Relaxed surfaces of In3Ga5Cu4 (P4/mbm)

Miller indices refer to the conventional cell with roughly a = 8.9 Å, c = 5.1 Å. A slab's termination, or an adsorbate's site, needn't be the most stable one. Unless it was free, the lattice is the bulk crystal's, which may come from another functional.

A (301) slab (40 Cu, 50 Ga and 30 In atoms), relaxed in PBEsol with the first 42 atoms held:
120
Lattice="8.9151 0 0 0 17.6407 0 0 0 27.2355" pbc="T T F"
In 1.181 1.529 11.431
Ga 0.607 16.222 11.445
Ga 0 4.315 11.695
In 0 13.135 11.695
Ga 8.308 10.049 11.944
In 7.734 7.101 11.958
Ga 2.682 4.008 12.218
Cu 7.401 2.433 12.347
Cu 1.514 8.341 12.299
Cu 2.944 17.206 12.325
Cu 5.971 11.298 12.373
Ga 7.14 15.631 12.453
Ga 3.851 9.591 12.727
In 3.277 12.539 12.713
In 4.458 6.504 12.977
Ga 4.458 15.325 12.977
In 5.638 0.47 13.24
Ga 5.064 3.418 13.227
Ga 1.775 15.018 13.5
Cu 2.944 1.71 13.581
Cu 1.514 10.575 13.607
Cu 5.971 13.443 13.629
Cu 7.401 4.667 13.655
Ga 6.233 9 13.735
Ga 0.607 2.959 14.009
In 1.181 5.908 13.995
Ga 0 8.693 14.259
In 0 17.514 14.259
In 7.734 11.479 14.522
Ga 8.308 14.427 14.509
Ga 2.682 8.387 14.782
Cu 2.944 3.944 14.889
Cu 7.401 6.812 14.911
Cu 1.514 12.72 14.863
Cu 5.971 15.677 14.937
Ga 7.14 2.369 15.017
Ga 3.851 13.969 15.291
In 3.277 16.917 15.278
Ga 4.458 2.062 15.541
In 4.458 10.883 15.541
In 5.638 4.848 15.804
Ga 5.064 7.796 15.791
In 4.779 9.888 7.184
Ga 4.789 6.501 7.695
Cu 2.91 8.047 7.655
In 3.874 3.394 8.003
Ga 5.392 12.547 8.031
Ga 4.05 0.436 8.22
In 3.802 14.936 8.229
In 8.727 3.372 8.261
Ga 1.782 5.964 8.264
In 0.491 8.817 8.318
Ga 6.435 17.1 8.308
Ga 6.68 8.475 8.635
Cu 6.152 4.639 8.75
Cu 2.643 10.346 8.748
Ga 0.84 11.977 8.668
In 0.878 14.83 8.803
Ga 0.001 0.137 8.899
Cu 1.96 1.688 8.865
Ga 8.17 6.133 9.11
Cu 7.673 13.2 9.143
Ga 7.306 10.832 9.563
In 6.376 2.072 9.704
Cu 2.4 17.002 9.746
Cu 1.818 3.951 9.928
Cu 3.001 12.689 9.856
Cu 7.384 15.554 9.979
Ga 3.817 5.316 10.213
Cu 5.782 6.763 10.165
Ga 4.626 10.841 10.186
In 3.302 8.095 10.268
Ga 4.932 16.595 10.578
In 5.615 13.584 10.805
Ga 3.882 1.631 10.896
Cu 1.241 6.304 10.87
Ga 1.738 10.66 11.028
Cu 2.838 14.882 11.083
Cu 7.555 0.184 11.206
Ga 6.321 4.532 11.234
Cu 6.007 9.06 11.178
Ga 1.864 1.846 16.002
Cu 3.098 6.193 16.03
Cu 1.55 14.958 16.058
Cu 7.296 9.136 16.152
Ga 6.195 13.358 16.207
Ga 8.34 4.746 16.34
Cu 5.699 0.074 16.365
In 1.158 10.434 16.431
Ga 0.475 7.423 16.657
Ga 8.274 1.061 17.023
Ga 0.169 13.177 17.05
In 7.759 15.923 16.968
Cu 1.325 17.255 17.07
Cu 6.276 2.426 17.307
Cu 2.927 8.464 17.256
Cu 7.459 11.329 17.38
In 1.918 4.305 17.531
Cu 6.857 7.016 17.489
Ga 2.849 13.186 17.673
Ga 3.712 0.244 18.126
Cu 3.216 10.818 18.092
Ga 4.459 6.24 18.336
Cu 6.418 4.689 18.371
In 5.335 9.188 18.432
Cu 1.694 1.738 18.486
Cu 7.101 13.672 18.488
Ga 5.297 12.041 18.568
Ga 2.222 15.543 18.6
Ga 1.978 6.918 18.927
In 4.949 15.201 18.917
Ga 6.239 0.414 18.972
In 4.269 3.005 18.974
Ga 8.508 5.942 19.016
In 8.259 9.082 19.006
In 8.332 2.983 19.233
Ga 0.935 11.471 19.205
Ga 0.332 17.516 19.54
Cu 7.367 15.97 19.58
In 0.322 14.13 20.052

A (301) slab (40 Cu, 50 Ga and 30 In atoms), relaxed in PBEsol with the first 46 atoms held:
120
Lattice="8.9151 0 0 0 17.6407 0 0 0 27.8134" pbc="T T F"
Ga 1.775 6.261 11.54
Cu 1.514 1.818 11.647
Cu 2.944 10.594 11.62
Cu 5.971 4.686 11.668
Cu 7.401 13.551 11.695
Ga 6.233 0.243 11.775
Ga 0.607 11.843 12.049
In 1.181 14.791 12.035
In 0 8.757 12.299
Ga 0 17.577 12.299
Ga 8.308 5.67 12.548
In 7.734 2.722 12.562
Ga 2.682 17.271 12.822
Cu 1.514 3.963 12.903
Cu 2.944 12.828 12.929
Cu 5.971 6.92 12.977
Cu 7.401 15.695 12.951
Ga 7.14 11.253 13.057
Ga 3.851 5.212 13.331
In 3.277 8.16 13.317
In 4.458 2.126 13.581
Ga 4.458 10.946 13.581
In 5.638 13.732 13.844
Ga 5.064 16.68 13.831
Ga 1.775 10.639 14.104
Cu 1.514 6.197 14.211
Cu 5.971 9.064 14.233
Cu 2.944 14.973 14.185
Cu 7.401 0.288 14.259
Ga 6.233 4.622 14.339
In 1.181 1.529 14.6
Ga 0.607 16.222 14.613
Ga 0 4.315 14.863
In 0 13.135 14.863
In 7.734 7.101 15.126
Ga 8.308 10.049 15.113
Ga 2.682 4.008 15.386
Cu 7.401 2.433 15.515
Cu 1.514 8.341 15.467
Cu 5.971 11.298 15.541
Cu 2.944 17.206 15.493
Ga 7.14 15.631 15.621
Ga 3.851 9.591 15.895
In 3.277 12.539 15.882
In 4.458 6.504 16.145
Ga 4.458 15.325 16.145
Ga 0.471 14.148 7.079
In 0.575 16.947 7.515
Ga 6.905 13.498 7.554
Ga 3.913 13.83 7.791
Ga 7.151 2.523 7.949
In 6.856 10.688 7.9
Ga 4.602 1.875 8.006
In 3.522 16.753 8.194
Cu 2.975 3.709 8.345
Cu 1.953 12.572 8.301
Ga 1.8 1.611 8.643
In 3.859 10.641 8.628
In 5.419 4.737 8.725
Ga 5.28 8.023 8.676
Cu 5.649 15.292 8.673
In 0.455 4.392 9.013
Ga 0.872 7.455 9.155
Cu 5.917 0.144 9.319
Cu 2.865 6.008 9.313
In 1.012 10.283 9.406
Cu 1.729 14.871 9.391
Cu 7.672 8.76 9.602
Ga 8.784 13.042 9.556
Ga 8.37 1.306 9.926
In 7.859 15.832 9.946
Ga 5.716 12.84 10.024
Ga 7.412 6.321 10.088
Cu 3.014 8.426 10.351
Cu 1.588 17.17 10.399
Cu 5.842 2.416 10.53
Ga 3.067 12.891 10.49
Ga 3.753 0.885 10.615
Cu 7.538 11.15 10.627
In 3.347 3.692 10.95
Ga 4.613 6.632 10.967
In 4.436 15.391 11.111
In 5.599 9.376 11.346
In 5.62 0.513 16.329
Ga 5.205 3.381 16.432
Cu 3.1 1.827 16.525
Ga 1.843 15.065 16.541
Cu 1.435 10.596 16.633
Cu 6.095 13.504 16.662
Ga 6.157 8.954 16.811
Cu 7.547 4.464 16.982
Ga 0.678 2.67 17.414
Ga 0.11 8.537 17.472
In 7.82 11.496 17.461
Cu 1.213 12.95 17.649
Ga 1.767 0.079 17.674
Cu 3.088 3.983 17.838
Cu 7.287 6.785 17.837
Cu 6.121 15.714 17.917
In 0.91 5.59 18.015
Ga 2.648 8.6 18.126
Ga 7.145 2.351 18.419
Cu 3.379 6.332 18.609
Ga 8.022 14.234 18.558
In 8.261 17.149 18.798
Ga 4.108 1.976 18.873
Ga 2.535 11.186 18.855
Cu 1.312 15.355 18.861
Cu 5.86 0.356 18.954
In 5.594 4.823 18.959
Cu 7.181 9.156 19.03
In 3.811 16.37 19.123
Ga 5.462 13.624 19.227
Ga 5.29 7.673 19.268
In 5.134 10.723 19.411
Ga 2.935 13.661 19.597
Cu 7.341 12.17 19.945
Ga 8.649 7.286 20.049
In 0.373 10.166 20.212
Ga 0.624 13.124 20.55

A (201) slab (32 Cu, 40 Ga and 24 In atoms), relaxed in PBEsol with the first 34 atoms held:
96
Lattice="8.9151 0 0 0 13.5079 0 0 0 27.4037" pbc="T T F"
In 4.458 0.87 11.406
In 0 7.624 11.406
Ga 3.851 3.948 11.746
Cu 5.971 5.691 11.723
Ga 0.607 10.702 11.746
Cu 7.401 12.445 11.723
In 1.181 0.091 12.293
In 3.277 6.845 12.293
Ga 6.233 3.177 12.624
Ga 7.14 9.93 12.624
Cu 1.514 4.748 12.797
Cu 2.944 11.501 12.797
Ga 0 2.776 13.08
Ga 4.458 9.53 13.08
Cu 7.401 0.805 13.363
Cu 5.971 7.559 13.363
Ga 2.682 2.376 13.536
Ga 1.775 9.13 13.536
In 7.734 5.461 13.868
In 5.638 12.215 13.868
Ga 5.064 1.604 14.414
Cu 1.514 6.615 14.438
Ga 8.308 8.358 14.414
Cu 2.944 13.369 14.438
In 4.458 4.682 14.755
In 0 11.436 14.755
Ga 0.607 1.006 15.095
Cu 7.401 2.75 15.072
Ga 3.851 7.76 15.095
Cu 5.971 9.504 15.072
In 1.181 3.903 15.642
In 3.277 10.657 15.642
Ga 7.14 0.235 15.973
Ga 6.233 6.989 15.973
Ga 0.566 0.796 7.542
In 6.371 3.808 7.489
Ga 3.892 7.55 7.542
In 7.002 10.562 7.489
In 0.506 3.715 7.794
Ga 6.376 6.689 7.79
In 3.952 10.469 7.794
Ga 6.997 13.443 7.79
Ga 3.952 0.045 8.026
Ga 0.505 6.799 8.026
Cu 2.516 5.499 8.222
Cu 1.942 12.252 8.222
Cu 5.589 1.62 8.826
Cu 7.784 8.374 8.826
In 3.284 2.974 8.89
In 1.173 9.728 8.89
Ga 4.536 5.726 9.619
Ga 8.836 12.48 9.619
Cu 1.912 0.729 9.763
Cu 2.546 7.483 9.763
Ga 7.677 5.298 9.967
Ga 5.695 12.052 9.967
In 7.926 1.789 10.295
Cu 5.813 3.612 10.257
In 5.446 8.543 10.295
Cu 7.559 10.366 10.257
Ga 1.383 5.194 10.406
Ga 3.075 11.948 10.406
Cu 1.577 2.758 11.157
Cu 2.881 9.511 11.157
Cu 2.988 1.835 16.085
Cu 1.469 8.589 16.085
Cu 7.442 4.716 16.544
Cu 5.931 11.47 16.544
Ga 0.006 6.657 16.604
Ga 4.452 13.411 16.604
In 5.597 2.772 17.054
Cu 3.355 4.101 17.101
Ga 2.64 6.514 17.056
In 7.775 9.526 17.054
Cu 1.103 10.855 17.101
Ga 1.818 13.268 17.056
Ga 1.947 2.492 18.4
Cu 7.107 6.442 18.389
Ga 2.51 9.246 18.4
Cu 6.266 13.196 18.389
In 8.24 1.65 18.577
Ga 0.088 4.529 18.578
Ga 4.737 5.639 18.635
In 5.133 8.404 18.577
Ga 4.37 11.283 18.578
Ga 8.635 12.393 18.635
Cu 2.379 5.046 19.162
Cu 2.078 11.8 19.162
Cu 5.769 1.849 19.528
Ga 6.671 4.117 19.511
Cu 7.604 8.603 19.528
Ga 6.701 10.871 19.511
In 3.604 0.405 19.567
In 0.854 7.159 19.567
Ga 3.972 3.431 20.065
Ga 0.485 10.185 20.065

A (100) slab (16 Cu, 20 Ga and 12 In atoms), relaxed in PBEsol with the first 24 atoms held:
48
Lattice="5.0741 0 0 0 8.9151 0 0 0 31.5635" pbc="T T F"
In 0 0 11.628
Ga 2.537 4.458 11.628
Ga 2.537 7.14 12.234
In 0 5.638 12.808
Cu 1.243 2.944 13.141
Cu 3.831 2.944 13.141
Ga 2.537 0.607 13.403
Ga 2.537 5.064 14.31
Cu 1.243 7.401 14.571
Cu 3.831 7.401 14.571
In 0 1.181 14.904
Ga 2.537 2.682 15.478
Ga 2.537 0 16.085
In 0 4.458 16.085
Ga 2.537 6.233 16.692
In 0 7.734 17.266
Cu 1.243 1.514 17.599
Cu 3.831 1.514 17.599
Ga 2.537 3.851 17.86
Ga 2.537 8.308 18.767
Cu 1.243 5.971 19.029
Cu 3.831 5.971 19.029
In 0 3.277 19.362
Ga 2.537 1.775 19.936
Ga 2.537 0.172 7.11
In 0 4.792 7.581
Ga 2.537 6.318 7.683
In 0 7.905 8.352
Ga 2.537 3.661 8.631
Cu 1.268 1.358 9.07
Cu 3.806 1.358 9.07
Ga 2.537 8.166 9.863
Cu 1.237 5.926 10.123
Cu 3.837 5.926 10.123
In 0 3.326 10.485
Ga 2.537 1.824 11.165
Ga 2.537 4.568 20.748
In 0 8.901 20.783
Ga 2.537 7.121 21.012
Cu 1.223 2.778 21.833
Cu 3.851 2.778 21.833
In 0 5.251 22.404
Ga 2.537 0.796 22.714
Cu 1.232 7.662 23.052
Cu 3.842 7.662 23.052
Ga 2.537 5.681 23.811
In 0 1.225 23.979
Ga 2.537 3.12 24.114

A (101) slab (24 Cu, 30 Ga and 18 In atoms), relaxed in PBEsol with the first 26 atoms held:
72
Lattice="8.9151 0 0 0 10.2579 0 0 0 27.121" pbc="T T F"
Ga 8.308 2.222 11.131
Ga 3.851 1.434 11.58
In 5.638 6.046 11.874
Cu 5.971 3.09 12.127
Cu 7.401 8.193 12.082
Ga 6.233 0.418 12.158
In 0 5.02 12.458
Ga 0 10.149 12.458
Cu 1.514 1.847 12.834
Cu 2.944 6.95 12.789
Ga 2.682 9.621 12.758
In 3.277 3.994 13.042
Ga 5.064 8.606 13.336
Ga 0.607 7.818 13.785
In 7.734 2.172 14.079
Cu 5.971 4.319 14.287
Cu 7.401 9.474 14.332
Ga 7.14 6.802 14.363
In 4.458 1.146 14.663
Ga 4.458 6.275 14.663
Cu 1.514 3.076 14.994
Ga 1.775 5.747 14.963
Cu 2.944 8.23 15.039
In 1.181 0.12 15.247
Ga 8.308 4.732 15.541
Ga 3.851 3.944 15.99
In 6.476 2.781 7.419
Ga 3.689 8.817 7.582
Ga 4.734 5.376 7.817
Ga 8.849 7.449 7.863
In 0.525 1.666 8.027
Ga 0.431 4.631 7.973
Cu 7.151 5.574 7.98
Ga 6.128 7.762 8.15
Ga 2.429 6.65 8.345
In 3.461 1.425 8.529
Cu 5.544 10.099 8.516
Cu 2.736 4.152 8.554
Cu 1.464 9.288 8.684
In 7.853 9.707 9.649
Cu 6.008 1.703 10.021
Ga 7.196 4.264 10.044
Ga 4.588 3.767 10.109
Cu 7.563 6.739 10.15
In 4.149 8.463 10.437
Cu 1.544 0.64 10.613
Ga 1.707 3.325 10.607
Cu 3.025 5.592 10.721
In 1.086 7.544 10.833
In 5.543 8.879 16.288
Cu 7.482 0.574 16.4
Ga 6.164 2.841 16.514
Cu 6.002 5.526 16.508
In 8.607 7.96 16.684
Ga 0.131 2.399 17.012
Cu 3.106 9.684 16.971
Ga 2.739 1.902 17.077
Cu 1.55 4.463 17.1
In 3.395 6.716 17.472
Cu 5.922 7.136 18.437
Cu 7.194 2.013 18.567
In 7.918 4.741 18.592
Cu 1.086 6.325 18.605
Ga 6.887 9.773 18.776
Ga 1.67 8.661 18.971
Cu 2.694 0.592 19.141
Ga 4.889 1.534 19.148
In 4.982 4.5 19.094
Ga 0.277 0.79 19.304
Ga 4.391 8.974 19.258
Ga 8.147 7.607 19.539
In 2.019 3.385 19.702
